Relaxed surfaces of CaNb3C4 (R-3m)

Miller indices refer to the conventional cell with roughly a = 3.2 Å, c = 33.0 Å. A slab's termination, or an adsorbate's site, needn't be the most stable one. Unless it was free, the lattice is the bulk crystal's, which may come from another functional.

A (01-18) slab with C2Ca3Nb3 beyond the crystal's formula (C18Ca7Nb15), relaxed in r2SCAN:
40
Lattice="3.2153 0 0 0 13.2222 0 0 0 28.8438" pbc="T T F"
Ca 0 6 7.382
Ca 1.608 12.033 9.565
C 0 6.645 9.78
C 0 0.546 9.942
C 0 3.55 9.892
Nb 1.608 7.979 9.904
Nb 1.608 2.013 10.133
Nb 1.608 5.007 10.08
C 1.608 8.203 11.854
Ca 0 10.151 12.035
C 1.608 12.067 12.123
Nb 0 0.226 12.153
C 1.608 1.952 12.181
C 1.608 5.1 12.179
Nb 0 6.645 12.18
Nb 0 3.563 12.277
C 0 6.617 14.337
C 0 0.333 14.379
Nb 1.608 1.92 14.422
Nb 1.608 5.159 14.406
Ca 1.608 8.531 14.422
Nb 1.608 11.903 14.438
C 0 3.507 14.464
C 0 10.445 14.506
Nb 0 0.277 16.566
C 1.608 1.887 16.663
Nb 0 3.614 16.691
C 1.608 4.995 16.72
Nb 0 10.417 16.664
C 1.608 11.962 16.665
Ca 0 6.911 16.809
C 1.608 8.859 16.989
Nb 1.608 1.827 18.711
Nb 1.608 12.055 18.764
C 0 3.293 18.902
Nb 1.608 9.083 18.939
C 0 0.289 18.952
C 0 10.417 19.063
Ca 1.608 5.029 19.279
Ca 0 11.062 21.462

A (01-18) slab with Ca3Nb3 beyond the crystal's formula (C36Ca12Nb30), relaxed in r2SCAN:
78
Lattice="6.4306 0 0 0 13.2222 0 0 0 28.8438" pbc="T T F"
Ca 0 2.202 7.665
Ca 1.601 12.056 9.53
Ca 4.829 12.056 9.53
C 0 0.627 9.557
C 0 3.549 9.815
C 0 6.636 9.768
C 3.215 6.607 9.773
C 3.215 3.53 9.949
Nb 1.612 7.977 9.906
Nb 4.818 7.977 9.906
C 3.215 0.545 9.985
Nb 1.612 5.023 10.055
Nb 4.819 5.023 10.055
Nb 1.661 2.023 10.162
Nb 4.77 2.023 10.162
C 1.609 8.205 11.845
C 4.822 8.205 11.845
Ca 0 10.155 12.024
Ca 3.215 10.16 12.022
C 1.606 5.112 12.143
C 4.824 5.112 12.143
C 1.593 12.078 12.122
C 4.837 12.078 12.122
Nb 3.215 0.221 12.168
C 1.606 1.956 12.2
C 4.825 1.956 12.2
Nb 0 3.558 12.249
Nb 0 6.644 12.198
Nb 3.215 6.657 12.212
Nb 0 0.235 12.254
Nb 3.215 3.59 12.299
C 0 6.629 14.324
C 3.215 6.632 14.323
C 0 0.329 14.372
C 3.215 0.332 14.396
Nb 1.608 1.92 14.422
Nb 4.823 1.92 14.422
C 0 3.508 14.448
Nb 1.603 5.145 14.402
Nb 4.827 5.145 14.402
Ca 1.608 8.531 14.422
Ca 4.823 8.531 14.422
Nb 1.612 11.917 14.442
Nb 4.818 11.917 14.442
C 3.215 3.511 14.472
C 0 10.43 14.521
C 3.215 10.433 14.52
Nb 0 0.25 16.545
Nb 3.215 0.282 16.595
C 1.61 1.884 16.644
C 4.821 1.884 16.644
Nb 3.215 3.605 16.59
Nb 0 10.405 16.632
Nb 3.215 10.418 16.645
Nb 0 3.618 16.675
C 1.622 4.984 16.722
C 4.808 4.984 16.722
C 1.609 11.95 16.7
C 4.821 11.95 16.7
Ca 0 6.902 16.822
Ca 3.215 6.907 16.82
C 1.606 8.857 16.999
C 4.824 8.857 16.999
Nb 1.555 1.817 18.682
Nb 4.876 1.817 18.682
Nb 1.604 12.039 18.789
Nb 4.827 12.039 18.789
C 0 0.31 18.895
C 0 3.295 18.858
Nb 1.603 9.085 18.938
Nb 4.827 9.085 18.938
C 3.215 0.291 19.029
C 3.215 10.426 19.076
C 0 10.455 19.071
C 3.215 3.213 19.287
Ca 1.614 5.006 19.314
Ca 4.817 5.006 19.314
Ca 3.215 1.638 21.178

A (01-18) slab with C2Ca3Nb3 beyond the crystal's formula (C38Ca12Nb30), relaxed in r2SCAN:
80
Lattice="6.4306 0 0 0 13.2222 0 0 0 28.8438" pbc="T T F"
Ca 0 2.219 7.662
C 0 0.606 9.546
C 0 9.53 9.527
Ca 1.556 11.956 9.559
Ca 4.875 11.956 9.559
C 3.215 6.626 9.726
C 0 3.541 9.809
C 0 6.62 9.837
C 3.215 3.519 9.945
Nb 1.498 8.108 9.877
Nb 4.932 8.108 9.877
C 3.215 0.513 9.982
Nb 1.629 5.048 10.031
Nb 4.802 5.048 10.031
Nb 1.657 1.991 10.15
Nb 4.774 1.991 10.15
C 1.605 8.196 11.88
C 4.825 8.196 11.88
Ca 0 10.14 12.027
C 1.605 5.117 12.105
C 4.826 5.117 12.105
Ca 3.215 10.146 12.05
Nb 3.215 0.207 12.163
C 1.608 1.95 12.191
C 4.822 1.95 12.191
Nb 0 3.552 12.226
Nb 0 6.685 12.185
Nb 3.215 6.691 12.187
C 1.594 12.072 12.153
C 4.837 12.072 12.153
Nb 0 0.233 12.269
Nb 3.215 3.575 12.28
C 0 6.624 14.323
C 3.215 6.625 14.286
C 0 0.326 14.38
C 3.215 0.329 14.4
Nb 1.608 1.92 14.422
Nb 4.823 1.92 14.422
C 0 3.511 14.444
Nb 1.599 5.141 14.384
Nb 4.831 5.141 14.384
Ca 1.608 8.531 14.422
Ca 4.823 8.531 14.422
C 3.215 3.514 14.464
C 3.215 10.438 14.521
Nb 1.616 11.921 14.46
Nb 4.815 11.921 14.46
C 0 10.437 14.558
Nb 0 0.265 16.564
Nb 3.215 0.288 16.618
Nb 3.215 3.607 16.574
C 1.607 1.89 16.653
C 4.824 1.89 16.653
Nb 0 3.633 16.681
C 1.622 4.99 16.69
C 4.809 4.99 16.69
Nb 0 10.371 16.657
Nb 3.215 10.377 16.659
C 1.61 11.945 16.739
C 4.82 11.945 16.739
Ca 0 6.916 16.793
Ca 3.215 6.922 16.817
C 1.61 8.866 16.964
C 4.821 8.866 16.964
Nb 1.558 1.848 18.694
Nb 4.872 1.848 18.694
Nb 1.586 12.014 18.813
Nb 4.844 12.014 18.813
C 0 0.321 18.899
C 0 3.327 18.861
C 3.215 0.299 19.035
Nb 1.717 8.954 18.967
Nb 4.714 8.954 18.967
C 3.215 10.442 19.006
C 0 10.436 19.118
C 3.215 3.234 19.298
Ca 1.659 5.106 19.285
Ca 4.771 5.106 19.285
C 3.215 7.532 19.317
Ca 3.215 1.621 21.182

A (01-18) slab with C2CaNb3 beyond the crystal's formula (C18Ca5Nb15), relaxed in r2SCAN:
38
Lattice="3.2153 0 0 0 13.2222 0 0 0 24.3518" pbc="T T F"
Ca 0 10.472 7.323
C 1.608 5.072 7.535
C 1.608 1.993 7.682
Nb 0 6.422 7.667
C 1.608 12.21 7.699
Nb 0 3.455 7.827
Nb 0 0.445 7.893
C 0 6.638 9.605
Ca 1.608 8.587 9.795
C 0 0.4 9.934
C 0 3.541 9.918
C 0 10.503 9.875
Nb 1.608 11.877 9.915
Nb 1.608 2.006 10.028
Nb 1.608 5.076 9.955
C 1.608 5.065 12.077
C 1.608 11.992 12.132
Nb 0 0.356 12.176
C 1.608 1.943 12.22
Nb 0 3.572 12.151
Ca 0 6.967 12.176
Nb 0 10.362 12.201
C 1.608 8.869 12.274
Nb 1.608 11.928 14.324
C 0 0.313 14.418
Nb 1.608 2.057 14.437
Nb 1.608 8.858 14.397
C 0 10.394 14.434
C 0 3.431 14.477
Ca 1.608 5.348 14.557
C 0 7.297 14.746
Nb 0 0.268 16.459
Nb 0 10.479 16.525
C 1.608 1.725 16.652
Nb 0 7.513 16.685
C 1.608 11.942 16.669
C 1.608 8.863 16.816
Ca 0 3.463 17.029

A (01-18) slab with C2CaNb3 beyond the crystal's formula (C38Ca10Nb30), relaxed in r2SCAN:
78
Lattice="6.4306 0 0 0 13.2222 0 0 0 24.6323" pbc="T T F"
C 0 3.276 7.436
Ca 1.564 5.676 7.483
Ca 4.867 5.676 7.483
C 3.215 0.393 7.644
C 0 0.365 7.741
Nb 1.499 1.852 7.781
Nb 4.932 1.852 7.781
C 0 7.492 7.835
C 3.215 7.48 7.841
C 0 10.516 7.811
C 3.215 10.509 7.825
Nb 1.625 12.009 7.947
Nb 4.805 12.009 7.947
Nb 1.604 8.948 8.021
Nb 4.826 8.948 8.021
C 1.602 1.932 9.785
C 4.828 1.932 9.785
Ca 0 3.877 9.931
Ca 3.215 3.881 9.952
C 1.607 5.804 10.044
C 4.824 5.804 10.044
Nb 3.215 7.173 10.039
C 1.607 12.075 10.02
C 4.823 12.075 10.02
Nb 0 0.43 10.088
Nb 3.215 0.427 10.072
Nb 0 7.181 10.062
C 1.609 8.925 10.063
C 4.821 8.925 10.063
Nb 0 10.523 10.159
Nb 3.215 10.519 10.156
C 0 0.367 12.225
C 3.215 0.363 12.187
Ca 1.608 2.276 12.316
Ca 4.823 2.276 12.316
Nb 1.609 5.672 12.347
Nb 4.822 5.672 12.347
C 0 7.294 12.276
C 3.215 7.295 12.278
Nb 1.608 8.887 12.316
Nb 4.823 8.887 12.316
Nb 1.606 12.103 12.285
Nb 4.824 12.103 12.285
C 0 4.189 12.445
C 3.215 4.185 12.407
C 0 10.479 12.355
C 3.215 10.48 12.357
Nb 3.215 4.123 14.544
Nb 0 7.255 14.476
Nb 3.215 7.252 14.474
Nb 0 4.126 14.56
C 1.608 5.699 14.613
C 4.822 5.699 14.613
C 1.606 8.849 14.569
C 4.824 8.849 14.569
Nb 0 10.601 14.594
Nb 3.215 10.593 14.57
C 1.608 11.97 14.588
C 4.822 11.97 14.588
Ca 0 0.672 14.681
Ca 3.215 0.675 14.701
C 1.613 2.62 14.847
C 4.817 2.62 14.847
Nb 1.611 8.826 16.611
Nb 4.819 8.826 16.611
Nb 1.59 5.766 16.686
Nb 4.841 5.766 16.686
C 0 7.265 16.808
C 3.215 7.259 16.822
C 0 10.294 16.791
C 3.215 10.283 16.798
Nb 1.716 2.7 16.851
Nb 4.714 2.7 16.851
C 3.215 4.187 16.891
C 0 4.159 16.988
Ca 1.652 12.099 17.149
Ca 4.779 12.099 17.149
C 3.215 1.276 17.196

A (01-18) slab with C2CaNb3 beyond the crystal's formula (C38Ca10Nb30), relaxed in r2SCAN:
78
Lattice="3.2153 0 0 0 26.4444 0 0 0 24.6323" pbc="T T F"
Ca 1.608 5.796 7.414
C 0 16.672 7.496
Ca 1.608 18.707 7.48
C 0 0.315 7.712
C 0 13.609 7.69
Nb 1.608 15.311 7.748
Nb 1.608 1.658 7.826
C 0 7.544 7.761
C 0 10.551 7.759
Nb 1.608 9.021 7.946
Nb 1.608 12.127 7.885
C 0 20.685 7.915
C 0 23.692 7.889
Nb 1.608 25.117 8.018
Nb 1.608 22.055 8.099
C 1.608 1.907 9.759
C 1.608 15.201 9.793
Ca 0 3.892 9.902
C 1.608 5.832 9.959
Nb 0 7.221 9.985
C 1.608 8.968 9.991
C 1.608 12.138 9.951
Nb 0 13.731 10.005
Ca 0 17.118 9.974
Nb 0 0.339 10.133
Nb 0 10.564 10.07
C 1.608 19.018 10.14
Nb 0 20.357 10.144
C 1.608 22.097 10.144
C 1.608 25.238 10.107
Nb 0 23.704 10.233
C 0 0.353 12.249
C 0 7.323 12.205
Nb 1.608 8.919 12.227
Nb 1.608 12.15 12.199
C 0 13.587 12.156
Ca 1.608 2.276 12.316
Nb 1.608 5.703 12.28
C 0 10.497 12.27
Ca 1.608 15.498 12.316
C 0 4.199 12.383
Nb 1.608 18.846 12.434
C 0 20.499 12.362
Nb 1.608 22.077 12.406
C 0 23.673 12.428
Nb 1.608 25.293 12.352
C 0 17.409 12.477
Nb 0 7.293 14.4
Nb 0 4.213 14.5
C 1.608 5.758 14.525
C 1.608 8.9 14.488
Nb 0 10.639 14.489
C 1.608 11.978 14.492
Nb 0 17.265 14.627
Nb 0 20.432 14.562
C 1.608 22.028 14.641
Nb 0 23.776 14.648
Ca 0 0.66 14.73
Ca 0 13.878 14.659
C 1.608 18.859 14.682
C 1.608 25.165 14.673
C 1.608 15.796 14.839
C 1.608 2.645 14.873
Nb 1.608 8.942 16.533
Nb 1.608 5.88 16.615
C 0 7.304 16.743
C 0 10.312 16.718
Nb 1.608 18.87 16.747
Nb 1.608 21.976 16.686
Nb 1.608 2.894 16.806
C 0 4.237 16.921
Nb 1.608 15.686 16.885
C 0 17.388 16.942
C 0 20.446 16.873
C 0 23.452 16.871
C 0 14.325 17.136
Ca 1.608 12.289 17.152
Ca 1.608 25.201 17.219
